Relaxed point defects in Ge3Li6CdTe2S4Se4 (Pc)

Each is one defect in a periodic cell, named by the atoms that it adds and removes. Nearby atoms may have rearranged, and its site needn't be the most stable one. Unless it was free, the lattice is the bulk crystal's, which may come from another functional.

Li in place of one S atom (Cd4Ge12Li25S15Se16Te8, charge -1), loosely relaxed in r2SCAN:
80
Lattice="3.9624 7.0419 -9.8211 3.9624 -7.0419 -9.8211 -13.9395 0 0.0647" pbc="T T T"
Li 4.637 0.843 -17.679
Te -4.359 0.689 -17.294
Se 0.485 -1.171 -16.42
S -6.751 -2.217 -16.255
Li -4.353 -2.01 -16.327
Li 0.971 1.273 -15.678
Li -6.208 1.999 -15.528
Se -1.384 2.165 -15.513
S 5.529 0.933 -15.295
Ge -7.961 -1.188 -14.745
Cd -0.873 -2.546 -14.516
Te 3.747 -2.444 -14.41
Se -3.232 -1.206 -14.258
Li -3.005 1.353 -13.712
Li 4.136 2.045 -13.49
S 1.818 1.387 -13.402
S -5.079 2.559 -13.407
S -5.044 -4.459 -13.332
Ge -4.697 4.65 -12.799
Ge -4.544 -2.416 -12.717
Li 2.216 -0.843 -12.664
Te -6.825 -1.139 -12.383
Se 0.24 4.67 -12.372
Se 0.369 -2.511 -12.196
Ge 0.582 2.396 -11.897
Se -1.459 1.215 -11.663
Li -6.505 1.668 -11.679
Li -6.454 -5.455 -11.604
Ge 0.876 -4.939 -11.519
S -8.743 2.495 -11.322
S -8.764 -4.772 -11.229
Li -1.243 -1.182 -10.746
S 3.66 -0.842 -10.71
Se -3.628 4.879 -10.695
Li -1.296 5.885 -10.702
Se -3.565 -2.165 -10.584
Li -8.521 -2.571 -10.28
Li -8.609 4.721 -10.297
S 3.305 6.358 -10.21
Cd -2.774 -4.642 -9.963
Ge 4.044 1.204 -10.041
Cd -2.994 2.463 -9.874
Li 1.588 -1.943 -9.848
Ge -9.798 -5.755 -9.555
Se -5.112 -5.851 -9.453
Se -5.298 1.11 -9.498
Te 1.771 2.39 -9.533
Li -5.043 -1.338 -8.715
Li -5.036 5.737 -8.716
Li 2.049 5.062 -8.589
S -0.262 -1.043 -8.474
S -0.253 5.794 -8.468
S -7.036 4.387 -8.391
Te 2.876 -3.832 -8.316
S -7.013 -2.661 -8.336
Ge -6.525 2.319 -7.88
Ge -6.358 -4.697 -7.824
Se -1.484 -4.491 -7.56
Te -8.825 1.032 -7.577
Li 0.328 1.049 -7.461
Se -1.774 2.493 -7.522
Ge -1.39 -2.173 -6.959
Ge -1.429 4.742 -6.934
Li -8.759 -1.906 -6.842
Se -3.495 -1.154 -6.683
Li 0.862 -3.997 -6.527
Li -3.157 1.228 -5.743
Se -5.546 2.108 -5.737
S 1.609 1.176 -5.47
Li -10.432 2.588 -5.507
Ge -11.559 -0.941 -5.338
Cd -5.034 -2.382 -4.859
Te -0.023 -2.224 -4.699
Se -7.464 -1.233 -4.667
Li -7.028 1.218 -3.848
S -2.156 1.266 -3.621
Li 0.148 1.797 -3.64
Te -10.878 -1.105 -2.667
Li -1.65 -0.805 -2.637
Se -5.4 1.122 -1.925

Li in place of one S atom (Cd4Ge12Li25S15Se16Te8, charge +2, atomic moments summing to 0.6 μB), loosely relaxed in r2SCAN:
80
Lattice="3.9624 7.0419 -9.8211 3.9624 -7.0419 -9.8211 -13.9395 0 0.0647" pbc="T T T"
Te -4.779 0.96 -17.321
Li -4.423 -1.824 -16.498
Se 0.568 -1.18 -16.507
Li 0.804 1.153 -15.516
Se -1.54 2.093 -15.528
Li -5.831 2.743 -15.411
Ge -7.813 -1.307 -14.893
Cd -0.986 -2.488 -14.776
Te 3.804 -2.401 -14.407
Se -3.281 -1.189 -14.351
Li -2.945 1.239 -13.584
S 1.72 1.097 -13.296
S -4.955 2.52 -13.263
S -4.88 -4.532 -13.241
Li 3.776 2.185 -13.233
Ge -4.482 -2.433 -12.753
Ge -4.528 4.609 -12.739
Te -6.784 -1.21 -12.464
Se 0.221 -2.482 -12.383
Li 2.32 -1.031 -12.428
Se 0.265 4.462 -12.414
Ge 0.639 -4.709 -11.834
Ge 0.555 2.203 -11.8
Li -6.375 -5.456 -11.615
Li -6.44 1.545 -11.635
Se -1.492 1.09 -11.494
S -8.684 -4.87 -11.367
S -8.694 2.302 -11.358
Se -1.35 -5.928 -11.325
Se -3.522 -2.103 -10.604
Li -1.137 -1.268 -10.589
Se -3.514 4.911 -10.632
Li -1.097 5.606 -10.636
S 3.729 -0.995 -10.489
Li -8.384 -2.647 -10.419
S 3.575 5.997 -10.391
Li -8.416 4.48 -10.332
Ge -9.814 -6.016 -9.889
Ge -9.831 1.107 -9.912
Cd -3.005 2.457 -9.781
Cd -3.034 -4.514 -9.729
Te 1.969 -4.555 -9.54
Te 1.824 2.292 -9.494
Se -5.259 -5.923 -9.406
Se -5.291 1.118 -9.441
Li -0.318 -6.068 -8.851
Li -5.073 -1.34 -8.75
Li 2.296 -1.624 -8.728
Li -4.95 5.696 -8.703
Li 2.191 5.014 -8.619
S -7.049 -2.659 -8.388
S -6.942 4.427 -8.396
S -0.101 5.719 -8.412
S -0.162 -1.338 -8.322
Ge -6.512 -4.708 -7.827
Ge -6.496 2.354 -7.849
Li 0.316 0.92 -7.52
Te -8.778 1.115 -7.511
Se -1.714 2.448 -7.46
Se -1.713 -4.523 -7.329
Li 0.903 -3.433 -7.158
Ge -1.353 4.706 -6.918
Ge -1.551 -2.209 -6.84
Li -8.496 -1.594 -6.794
Se -3.559 -1.077 -6.648
S -10.863 -2.354 -6.454
S -10.65 4.499 -6.478
Li -3.145 1.298 -5.713
Se -5.526 2.093 -5.702
S 1.651 0.97 -5.513
Li -10.305 2.401 -5.346
Cd -5.03 -2.497 -4.885
Ge -11.889 -1.103 -4.907
Se -7.331 -1.193 -4.552
Te -0.25 -2.295 -4.517
Li -6.85 1.204 -3.679
Li 0.167 1.844 -3.732
S -2.182 1.198 -3.488
Te -10.761 -1.17 -2.567
Li -1.764 -0.933 -2.504

Li in place of one Se atom (Cd4Ge12Li25S16Se15Te8, charge +1), loosely relaxed in r2SCAN:
80
Lattice="3.9624 7.0419 -9.8211 3.9624 -7.0419 -9.8211 -13.9395 0 0.0647" pbc="T T T"
Li 4.324 1.043 -17.352
Te -4.736 1.22 -17.437
Li -4.552 -1.46 -16.608
Se 0.463 -1.149 -16.522
S -6.793 -2.245 -16.27
Se -1.617 2.095 -15.794
Li 0.71 1.289 -15.569
Li -6.374 2.567 -15.35
S 5.597 1.06 -15.324
Ge -7.907 -1.043 -14.817
Cd -1.112 -2.332 -14.596
Te 3.763 -2.305 -14.42
Se -3.405 -1.067 -14.368
Li -2.987 1.444 -13.796
Li 4.131 1.951 -13.56
S 1.795 1.287 -13.39
S -4.97 -4.445 -13.298
S -4.998 2.644 -13.291
Ge -4.597 -2.342 -12.782
Ge -4.579 4.735 -12.794
Li 2.236 -0.874 -12.474
Se 0.172 4.604 -12.46
Te -6.868 -1.118 -12.407
Se 0.207 -2.438 -12.336
Ge 0.687 -4.711 -11.888
Ge 0.601 2.369 -11.902
Li -6.473 -5.359 -11.682
Se -1.461 1.198 -11.711
Li -6.479 1.646 -11.661
S -8.734 -4.739 -11.376
S -8.765 2.315 -11.336
Li -1.183 5.824 -10.658
Se -3.605 -2.057 -10.634
Li -1.225 -1.093 -10.628
Se -3.63 5.063 -10.611
S 3.528 -0.95 -10.459
S 3.557 6.07 -10.484
Li -8.495 -2.523 -10.354
Li -8.486 4.544 -10.404
Cd -2.941 2.558 -10.064
Cd -2.434 -4.248 -9.973
Ge 3.984 1.139 -9.989
Ge -9.863 -5.937 -9.903
Te 1.833 -4.631 -9.543
Te 1.754 2.436 -9.531
Se -5.278 1.293 -9.438
Li -5.164 6.058 -8.773
Li 2.11 -1.883 -8.666
Li -5.075 -1.218 -8.719
Li 2.149 5.213 -8.672
S -7.017 -2.494 -8.484
Ge -6.316 -4.653 -8.372
S -0.227 -1.2 -8.433
S -7.019 4.552 -8.413
S -0.199 5.931 -8.444
Ge -6.673 2.436 -7.908
Li 0.269 0.975 -7.571
Se -1.796 2.583 -7.57
Se -1.745 -4.529 -7.492
Te -8.858 1.142 -7.521
Li -4.115 3.559 -7.511
Ge -1.412 -2.252 -6.913
Ge -1.343 4.841 -6.943
Li -8.41 -1.696 -6.757
Se -3.481 -1.146 -6.685
S -10.747 -2.238 -6.452
Li -3.156 1.186 -5.752
Se -5.52 2.257 -5.799
S 1.608 1.047 -5.571
Li -10.406 2.601 -5.464
Ge 2.044 -1.052 -5.082
Cd -5.023 -2.6 -5.023
Te -0.194 -2.318 -4.588
Se -7.262 -1.134 -4.559
Li -6.934 1.324 -3.861
Li 0.215 1.95 -3.764
S -2.11 1.296 -3.593
Li -1.723 -0.897 -2.673
Te -10.806 -1.068 -2.598
Se -5.337 1.157 -1.852

Li in place of one Se atom (Cd4Ge12Li25S16Se15Te8, charge +3), loosely relaxed in r2SCAN:
80
Lattice="3.9624 7.0419 -9.8211 3.9624 -7.0419 -9.8211 -13.9395 0 0.0647" pbc="T T T"
Te -4.858 1.014 -17.384
Li 4.139 0.855 -17.288
Li -4.437 -1.705 -16.537
Se 0.562 -1.133 -16.404
S -6.734 -2.297 -16.181
Se -1.614 2.058 -15.61
Li 0.807 1.262 -15.528
Li -6.516 2.25 -15.389
S 5.463 0.931 -15.318
Ge -7.917 -1.135 -14.756
Cd -1.026 -2.461 -14.717
Se -3.312 -1.136 -14.359
Te 3.782 -2.39 -14.332
Li -3.041 1.321 -13.667
Li 4.077 1.758 -13.498
S -5.114 2.484 -13.42
S -5.027 -4.439 -13.274
S 1.715 1.222 -13.29
Ge -4.56 -2.354 -12.772
Se 0.247 4.573 -12.46
Se 0.252 -2.519 -12.385
Te -6.824 -1.102 -12.378
Li 2.28 -0.944 -12.424
Ge 0.559 -4.754 -11.813
Ge 0.561 2.303 -11.783
Li -6.559 1.687 -11.675
Li -6.506 -5.332 -11.633
Se -1.539 1.217 -11.571
S -8.855 -4.891 -11.391
S -8.829 2.321 -11.347
Se -3.526 -2.08 -10.654
Li -1.159 -1.221 -10.713
Li 0.557 6.477 -10.569
Li -8.453 -2.627 -10.471
S 3.626 -0.991 -10.419
S 3.291 6.014 -10.384
Li -8.658 4.478 -10.281
Ge 3.939 -5.988 -9.956
Ge 4.007 1.122 -9.955
Cd -3.071 -4.519 -9.808
Se -5.321 -5.91 -9.508
Se -5.374 1.166 -9.49
Te 1.752 2.369 -9.461
Te 1.709 -4.72 -9.423
Cd -2.86 1.821 -9.422
Li 2.033 -1.95 -8.924
Li -5.036 -1.331 -8.778
S -7.023 -2.635 -8.484
S -0.193 -1.183 -8.463
S -6.961 4.492 -8.48
Li 2.105 5.041 -8.45
S -0.208 5.731 -8.394
Li -5.087 5.919 -8.4
Ge -6.588 -4.703 -7.915
Ge -6.555 2.426 -7.871
Se -1.795 -4.55 -7.494
Li 0.315 0.94 -7.528
Te -8.852 1.242 -7.495
Se -1.708 2.428 -7.218
Ge -1.397 -2.295 -7.007
Li -8.22 -1.37 -6.871
Ge -1.375 4.737 -6.847
Se -3.432 -1.105 -6.738
S -10.421 -2.222 -5.975
Se -5.554 2.144 -5.752
Li -3.227 1.198 -5.61
S 1.583 1.035 -5.512
Li -10.434 2.576 -5.382
Cd -4.87 -2.587 -5.098
Ge 1.942 -0.996 -4.882
Te -0.136 -2.505 -4.693
Se -7.21 -1.202 -4.413
Ge -9.178 -2.45 -4.01
Li -6.997 1.406 -3.819
Li 0.028 1.907 -3.779
S -2.25 1.098 -3.421
Li -1.53 -1.097 -2.806
Te -10.833 -1.125 -2.494
Li -5.919 -1.351 -2.224
Se -5.468 1.115 -1.686

Li in place of one Se atom (Cd4Ge12Li25S16Se15Te8, charge -1), loosely relaxed in r2SCAN:
80
Lattice="3.9624 7.0419 -9.8211 3.9624 -7.0419 -9.8211 -13.9395 0 0.0647" pbc="T T T"
Li 4.223 1.042 -17.375
Te -4.715 1.143 -17.363
Li -4.508 -1.554 -16.56
Se 0.509 -1.072 -16.495
S -6.783 -2.295 -16.263
Se -1.592 2.158 -15.595
Li 0.784 1.342 -15.519
Li -6.415 2.501 -15.455
S 5.578 0.996 -15.337
Ge -7.926 -1.108 -14.816
Cd -0.951 -2.407 -14.688
Te 3.761 -2.342 -14.406
Se -3.347 -1.251 -14.309
Li -2.945 1.249 -13.68
Li 4.137 1.916 -13.565
S -5.03 2.472 -13.403
S 1.803 1.283 -13.312
Ge -4.6 4.521 -12.824
Ge -4.546 -2.462 -12.668
Se 0.325 -2.505 -12.41
Te -6.851 -1.222 -12.419
Li 2.264 -0.903 -12.44
Se 0.202 4.587 -12.339
Ge 0.633 -4.866 -11.942
Ge 0.578 2.317 -11.815
Li -6.498 1.523 -11.719
Se -1.434 1.075 -11.579
Se -1.613 -5.705 -11.364
Li -6.337 -5.292 -11.338
S -8.652 -4.796 -11.298
S -8.75 2.268 -11.343
Se -3.571 4.815 -10.684
Li -1.187 -1.44 -10.648
Li -1.213 5.955 -10.633
Se -3.606 -2.267 -10.537
S 3.551 -0.972 -10.4
Li -8.456 4.481 -10.374
S 3.618 6.033 -10.432
Li -8.483 -2.55 -10.283
Ge -9.909 1.118 -9.878
Ge -9.847 -5.956 -9.835
Cd -2.92 2.359 -9.816
Cd -3.731 -5.015 -9.659
Te 1.851 -4.703 -9.522
Se -5.307 1.212 -9.513
Te 1.797 2.399 -9.475
Li -5.055 -1.222 -8.729
Li 2.146 5.193 -8.656
Li -4.916 5.669 -8.723
Li 2.096 -1.965 -8.642
S -0.223 -1.213 -8.413
S -6.987 4.538 -8.421
S -0.193 5.88 -8.415
S -7.069 -2.392 -8.349
Ge -6.328 -4.533 -8.141
Ge -6.518 2.45 -7.911
Se -1.858 -4.549 -7.547
Li 0.314 0.94 -7.516
Te -8.787 1.211 -7.49
Se -1.699 2.539 -7.488
Ge -1.446 -2.329 -6.96
Ge -1.393 4.812 -6.931
Li -8.442 -1.52 -6.665
Se -3.474 -1.137 -6.657
S -10.713 -2.244 -6.424
Li -3.047 1.205 -5.773
Se -5.406 2.195 -5.833
S 1.648 1.01 -5.512
Li -10.388 2.557 -5.425
Ge -11.895 -1.098 -4.983
Cd -4.958 -2.513 -4.908
Te -0.186 -2.395 -4.601
Se -7.281 -1.12 -4.428
Li -6.73 1.622 -3.847
Li 0.254 1.93 -3.699
S -2.008 1.176 -3.632
S -8.961 2.473 -3.427
Te -10.763 -1.155 -2.563
Li -1.644 -0.955 -2.643
Li -7.817 0.13 -2.016

Li in place of one Se atom (Cd4Ge12Li25S16Se15Te8, charge -3), loosely relaxed in r2SCAN:
80
Lattice="3.9624 7.0419 -9.8211 3.9624 -7.0419 -9.8211 -13.9395 0 0.0647" pbc="T T T"
Li 4.225 1.029 -17.289
Te -4.711 1.246 -17.337
Li -4.405 -1.458 -16.566
Se 0.573 -1.172 -16.383
S -6.7 -2.214 -16.198
Se -1.627 2.129 -15.579
Li 0.7 1.268 -15.495
Li -6.489 2.543 -15.454
S 5.514 1.01 -15.261
Ge -7.915 -1.083 -14.761
Cd -0.995 -2.539 -14.719
Te 3.834 -2.432 -14.323
Se -3.285 -1.204 -14.287
Li -2.998 1.316 -13.64
Li 4.094 1.942 -13.498
S -5.17 2.298 -13.494
S 1.797 1.184 -13.317
Ge -4.577 -2.475 -12.776
Te -6.842 -1.214 -12.369
Li 2.244 -0.992 -12.447
Ge -4.737 4.224 -12.442
Se 0.324 4.541 -12.421
Se 0.209 -2.56 -12.338
Ge 0.561 2.261 -11.85
Ge 0.675 -4.831 -11.836
Li -6.463 1.497 -11.652
Se -1.512 1.234 -11.496
S -8.657 -4.777 -11.275
S -8.749 2.275 -11.306
Li -1.317 -1.235 -10.677
Se -3.641 -2.309 -10.604
S 3.558 -0.986 -10.434
Li -8.402 4.54 -10.388
Li -0.741 5.735 -10.432
S 3.577 6.039 -10.369
Li -8.464 -2.541 -10.207
Cd -2.681 3.544 -10.155
Ge -9.91 1.104 -9.859
Ge -9.8 -5.961 -9.801
Cd -3.163 -4.818 -9.823
Te 1.847 -4.692 -9.488
Se -5.1 1.443 -9.511
Te 1.774 2.347 -9.485
Li -5.11 -1.054 -8.808
Li 2.034 -1.9 -8.719
Li -4.633 5.405 -8.743
Li 2.208 5.108 -8.569
S -0.316 -1.257 -8.463
S -6.897 4.54 -8.397
S -7.117 -2.209 -8.27
Ge -6.318 -4.383 -8.171
S -0.061 5.839 -8.202
Ge -6.48 2.433 -7.927
Li 0.178 0.929 -7.573
Se -1.873 -4.601 -7.504
Te -8.791 1.214 -7.501
Se -1.785 2.498 -7.518
Ge -1.546 -2.328 -6.981
Ge -1.353 4.673 -6.832
Se -3.564 -1.157 -6.669
S -10.803 -2.241 -6.558
Li -8.488 -1.558 -6.498
Li -3.141 1.227 -5.767
Se -5.559 2.084 -5.737
S 1.531 1 -5.602
Li -10.478 2.56 -5.525
Ge 1.965 -1.125 -5.136
Cd -5.108 -2.519 -4.903
Te -0.269 -2.405 -4.693
Se -7.36 -1.298 -4.256
Li -6.995 1.195 -3.789
Li 0.286 1.864 -3.675
S -9.013 2.527 -3.588
S -2.064 1.222 -3.549
Te -10.98 -1.241 -2.746
Li -1.587 -0.965 -2.642
Li -10.359 1.379 -1.875
Li -7.173 -1.027 -1.707
Se -5.311 1.025 -1.726
Se -8.746 0.29 -0.381

Li in place of one Se atom (Cd4Ge12Li25S16Se15Te8, charge +2, atomic moments summing to 0.6 μB), loosely relaxed in r2SCAN:
80
Lattice="3.9624 7.0419 -9.8211 3.9624 -7.0419 -9.8211 -13.9395 0 0.0647" pbc="T T T"
Li 4.314 1.053 -17.367
Te -4.859 1.169 -17.366
Li -4.535 -1.577 -16.588
Se 0.438 -1.186 -16.538
S -6.812 -2.242 -16.292
Se -1.6 2.191 -15.684
Li 0.747 1.265 -15.611
S 5.592 1.059 -15.35
Li -6.461 2.616 -15.275
Ge -7.92 -1.042 -14.834
Cd -1.108 -2.384 -14.602
Te 3.757 -2.296 -14.426
Se -3.39 -1.088 -14.389
Li -3.008 1.372 -13.734
Li 4.133 1.946 -13.584
S -4.957 -4.439 -13.362
S 1.797 1.294 -13.423
S -4.989 2.629 -13.324
Ge -4.594 -2.349 -12.803
Ge -4.559 4.71 -12.799
Li 2.222 -0.865 -12.495
Te -6.855 -1.111 -12.432
Se 0.215 4.615 -12.412
Se 0.204 -2.443 -12.337
Li -6.561 -5.433 -11.949
Ge 0.694 -4.713 -11.906
Ge 0.624 2.36 -11.911
Se -1.43 1.175 -11.724
Li -6.454 1.647 -11.674
S -8.748 2.3 -11.368
S -8.708 -4.715 -11.326
Li -1.169 5.834 -10.652
Se -3.634 -2.077 -10.639
Li -1.236 -1.102 -10.627
Se -3.586 5.031 -10.637
S 3.516 -0.947 -10.478
S 3.582 6.08 -10.468
Li -8.519 -2.474 -10.403
Li -8.48 4.509 -10.406
Cd -2.893 2.534 -10.061
Cd -2.344 -4.213 -10.015
Ge 3.997 1.138 -10.018
Ge -9.895 -5.917 -9.919
Te 1.829 -4.602 -9.545
Se -5.252 1.272 -9.46
Te 1.778 2.437 -9.548
Li -5.105 5.865 -8.809
Li 2.111 -1.842 -8.672
Li -5.045 -1.202 -8.698
Li 2.123 5.209 -8.688
S -7.1 -2.393 -8.435
S -0.224 -1.186 -8.435
S -7.009 4.515 -8.422
S -0.203 5.945 -8.444
Ge -6.623 -4.486 -7.964
Ge -6.647 2.399 -7.922
Li 0.312 0.979 -7.562
Se -1.75 2.576 -7.573
Se -1.745 -4.518 -7.513
Te -8.865 1.154 -7.541
Li -4.08 3.488 -7.509
Ge -1.343 4.842 -6.954
Ge -1.408 -2.244 -6.921
Li -8.508 -1.58 -6.69
Se -3.468 -1.117 -6.687
S -10.779 -2.238 -6.455
Se -5.499 2.213 -5.812
Li -3.097 1.196 -5.744
S 1.619 1.051 -5.535
Li -10.411 2.607 -5.5
Ge 2.023 -1.058 -5.073
Cd -4.977 -2.45 -4.94
Te -0.208 -2.331 -4.586
Se -7.282 -1.105 -4.555
Li -6.917 1.341 -3.867
Li 0.235 1.988 -3.742
S -2.066 1.297 -3.583
Li -1.694 -0.89 -2.659
Te -10.81 -1.132 -2.599
Se -5.317 1.143 -1.875

Li in place of one Se atom (Cd4Ge12Li25S16Se15Te8, charge -2, atomic moments summing to 0.5 μB), loosely relaxed in r2SCAN:
80
Lattice="3.9624 7.0419 -9.8211 3.9624 -7.0419 -9.8211 -13.9395 0 0.0647" pbc="T T T"
S 3.901 -1.115 -17.981
Te -4.73 1.165 -17.367
Li 4.264 1.114 -17.246
Li -4.457 -1.508 -16.517
Se 0.528 -1.099 -16.342
S -6.727 -2.252 -16.157
Se -1.636 2.081 -15.659
Li 0.717 1.32 -15.466
Li -6.447 2.516 -15.398
S 5.542 1.02 -15.224
Cd -1.04 -2.519 -14.693
Ge -7.941 -1.09 -14.743
Te 3.783 -2.409 -14.336
Se -3.343 -1.231 -14.26
Li -2.999 1.276 -13.694
Li 4.101 1.964 -13.478
S -5.117 2.298 -13.441
S 1.759 1.347 -13.275
Ge -4.628 -2.494 -12.734
Li 2.254 -0.863 -12.47
Se 0.266 -2.448 -12.382
Ge -4.59 4.237 -12.437
Te -6.892 -1.227 -12.344
Se 0.072 4.625 -12.338
Ge 0.749 -4.713 -11.935
Ge 0.495 2.341 -11.775
Li -6.516 1.505 -11.683
Li -6.241 -5.774 -11.51
Se -1.531 1.182 -11.541
S -8.587 -4.885 -11.271
S -8.78 2.294 -11.279
Li -1.313 -1.292 -10.665
Se -3.656 -2.325 -10.575
S 3.525 -0.971 -10.428
Li -8.513 4.557 -10.393
S 3.417 6.041 -10.417
Li -0.065 6.345 -10.431
Li -8.501 -2.605 -10.261
Cd -3.098 3.082 -10.2
Ge 3.997 1.112 -9.913
Ge -9.839 -5.99 -9.833
Cd -3.248 -4.819 -9.746
Te 1.873 -4.634 -9.548
Se -5.237 1.338 -9.483
Te 1.74 2.38 -9.443
Li -5.125 -1.164 -8.775
Li 2.034 -1.864 -8.673
Li -4.863 5.651 -8.592
S -0.321 -1.236 -8.455
Li 2.194 5.098 -8.503
S -6.994 4.523 -8.387
S -7.12 -2.368 -8.315
Ge -6.346 -4.521 -8.242
Ge -6.551 2.428 -7.875
Se -1.845 2.618 -7.661
Se -1.868 -4.588 -7.489
Li 0.127 0.949 -7.54
Te -8.82 1.156 -7.476
Ge -1.529 -2.317 -6.969
Ge -1.404 4.763 -6.854
Se -3.547 -1.128 -6.67
Li -8.506 -1.667 -6.557
S -10.828 -2.293 -6.511
Li -3.159 1.297 -5.837
Se -5.597 2.092 -5.708
S 1.543 0.966 -5.593
Li -10.494 2.524 -5.47
Ge 1.985 -1.149 -5.066
Cd -5.114 -2.553 -5.032
Te -0.277 -2.428 -4.666
Se -7.342 -1.33 -4.332
Li -7.064 1.17 -3.707
Li 0.342 1.882 -3.679
S -2.012 1.296 -3.639
S -9.072 2.503 -3.51
Li -1.685 -0.945 -2.769
Te -10.898 -1.304 -2.673
Li -6.411 -1.228 -1.985
Se -5.243 1.199 -1.773
Se -8.255 0.012 -0.654

Li in place of one Te atom (Cd4Ge12Li25S16Se16Te7, charge +1), loosely relaxed in r2SCAN:
80
Lattice="3.9624 7.0419 -9.8211 3.9624 -7.0419 -9.8211 -13.9395 0 0.0647" pbc="T T T"
Li -4.917 -1.141 -17.529
Li 4.273 1.007 -17.45
Se 0.549 -1.096 -16.523
S -6.625 -2.27 -16.255
Se -1.948 2.072 -15.887
Li 0.598 1.306 -15.608
S 5.618 0.997 -15.431
Li -6.633 2.697 -15.089
Ge -7.844 -1.076 -14.836
Cd -0.88 -2.41 -14.713
Te 3.857 -2.36 -14.45
Se -3.274 -1.123 -14.441
Li -3.03 1.35 -13.697
Li 4.078 1.896 -13.646
S -4.893 -4.356 -13.504
S 1.724 1.226 -13.416
S -5.036 2.618 -13.314
Ge -4.484 -2.299 -12.784
Ge -4.547 4.696 -12.806
Te -6.745 -1.02 -12.469
Li 2.327 -0.895 -12.508
Se 0.244 4.562 -12.541
Se 0.377 -2.52 -12.381
Li -6.42 -5.31 -11.879
Ge 0.575 2.327 -11.906
Ge 0.762 -4.764 -11.732
Se -1.473 1.172 -11.61
Li -6.471 1.714 -11.628
S -8.665 -4.592 -11.509
Se -1.339 -5.847 -11.43
S -8.77 2.372 -11.414
Se -3.501 -2.111 -10.658
Li -1.104 -1.231 -10.696
Se -3.543 4.957 -10.674
Li -1.135 5.777 -10.726
Li -8.48 -2.359 -10.598
S 3.536 -0.866 -10.445
Li -8.238 4.547 -10.437
Ge 4.011 1.224 -10.007
S -9.867 6.333 -9.905
Cd -3.021 -4.574 -9.77
Cd -2.943 2.515 -9.832
Se -5.415 -5.858 -9.646
Ge -9.341 -5.554 -9.643
Se -5.265 1.164 -9.475
Te 1.788 2.525 -9.549
Te 2.071 -4.575 -9.398
Li -5.042 -1.359 -8.763
Li -4.981 5.813 -8.755
Li 2.101 -1.824 -8.67
S -7.172 -2.516 -8.581
Li 2.197 5.275 -8.589
S -0.163 5.833 -8.47
S -0.242 -1.201 -8.42
S -6.969 4.47 -8.319
Ge -6.937 -4.671 -8.247
Ge -6.486 2.355 -7.882
Li 0.255 1.003 -7.616
Te -8.808 1.178 -7.537
Se -1.788 -4.54 -7.427
Se -1.79 2.522 -7.435
Ge -1.357 4.788 -6.954
Ge -1.444 -2.263 -6.925
Li -8.474 -1.584 -6.776
Se -3.517 -1.148 -6.687
S -10.748 -2.268 -6.48
Li -8.06 3.854 -5.847
Se -5.544 2.183 -5.712
S 1.539 0.981 -5.576
Li -3.144 1.188 -5.625
Li -10.588 2.524 -5.466
Cd -5.081 -2.602 -5.068
Ge 2.028 -1.11 -5.094
Te -0.206 -2.361 -4.575
Se -7.273 -1.128 -4.579
Li 0.127 1.862 -3.769
Li -6.849 1.262 -3.692
S -2.117 1.081 -3.395
Te -10.76 -1.039 -2.664
Li -1.501 -0.99 -2.319

Li in place of one Te atom (Cd4Ge12Li25S16Se16Te7, charge +3), loosely relaxed in r2SCAN:
80
Lattice="3.9624 7.0419 -9.8211 3.9624 -7.0419 -9.8211 -13.9395 0 0.0647" pbc="T T T"
Li -5.118 -1.051 -17.672
Li 4.275 0.968 -17.319
Se 0.519 -1.082 -16.516
S -6.678 -2.245 -16.294
Se -1.5 2.175 -15.605
Li 0.897 1.234 -15.542
S 5.655 1.017 -15.382
Li -6.63 2.737 -15.066
Cd -0.984 -2.363 -14.763
Ge -7.859 -1.073 -14.825
Te 3.804 -2.285 -14.443
Se -3.337 -1.078 -14.45
Li -3.033 1.336 -13.624
Li 4.129 1.846 -13.596
S -4.968 -4.326 -13.504
S 1.789 1.204 -13.319
S -4.998 2.638 -13.339
Ge -4.525 -2.276 -12.791
Ge -4.537 4.706 -12.783
Se 0.32 -2.507 -12.453
Te -6.799 -1.066 -12.431
Li 2.346 -0.922 -12.409
Se 0.235 4.538 -12.317
Li -6.436 -5.326 -11.808
Ge 0.586 2.264 -11.829
Li -6.471 1.682 -11.692
Ge 0.512 -4.666 -11.61
Se -1.482 1.151 -11.6
S -8.747 -4.681 -11.471
S -8.759 2.339 -11.394
Ge 3.488 -5.823 -10.837
Se -3.529 -2.104 -10.659
Li -1.14 -1.223 -10.711
Se -3.595 4.998 -10.635
Li -1.198 5.79 -10.624
Li -8.453 -2.5 -10.491
Li -8.291 4.529 -10.51
S 3.635 -0.944 -10.41
S 3.768 6.183 -10.132
Cd -2.877 -4.53 -9.861
Ge -9.886 1.17 -9.924
Cd -2.933 2.558 -9.87
Se -5.306 -5.83 -9.524
Se -5.281 1.264 -9.504
Te 1.794 2.375 -9.494
Te 1.809 -4.531 -9.346
Li -4.986 -1.17 -8.761
Li -5.029 5.737 -8.684
Li 2.166 -1.717 -8.624
Li 2.025 5.097 -8.628
S -0.21 -1.225 -8.465
S -7.032 -2.566 -8.43
S -0.206 5.909 -8.448
S -7.103 4.533 -8.322
Ge -6.006 -4.364 -7.934
Ge -6.552 2.418 -7.92
Li 0.261 0.946 -7.617
Se -1.725 -4.547 -7.491
Te -8.798 1.153 -7.519
Se -1.696 2.569 -7.512
Ge -1.374 -2.28 -6.944
Ge -1.381 4.834 -6.949
Li -8.423 -1.577 -6.67
Se -3.46 -1.174 -6.673
S -10.705 -2.234 -6.46
Li -3.272 1.263 -6.105
Li -8.188 3.989 -5.942
Se -5.57 2.224 -5.762
S 1.548 0.988 -5.609
Li -10.593 2.543 -5.509
Ge -11.878 -1.078 -5.017
Cd -4.929 -2.387 -4.821
Te -0.151 -2.405 -4.605
Se -7.238 -1.106 -4.531
Li 0.236 2.074 -3.92
Li -6.967 1.339 -3.833
S -1.887 1.08 -2.871
Te -10.752 -1.027 -2.637
Li -1.52 -1.378 -2.343
Se -5.418 1.123 -1.787
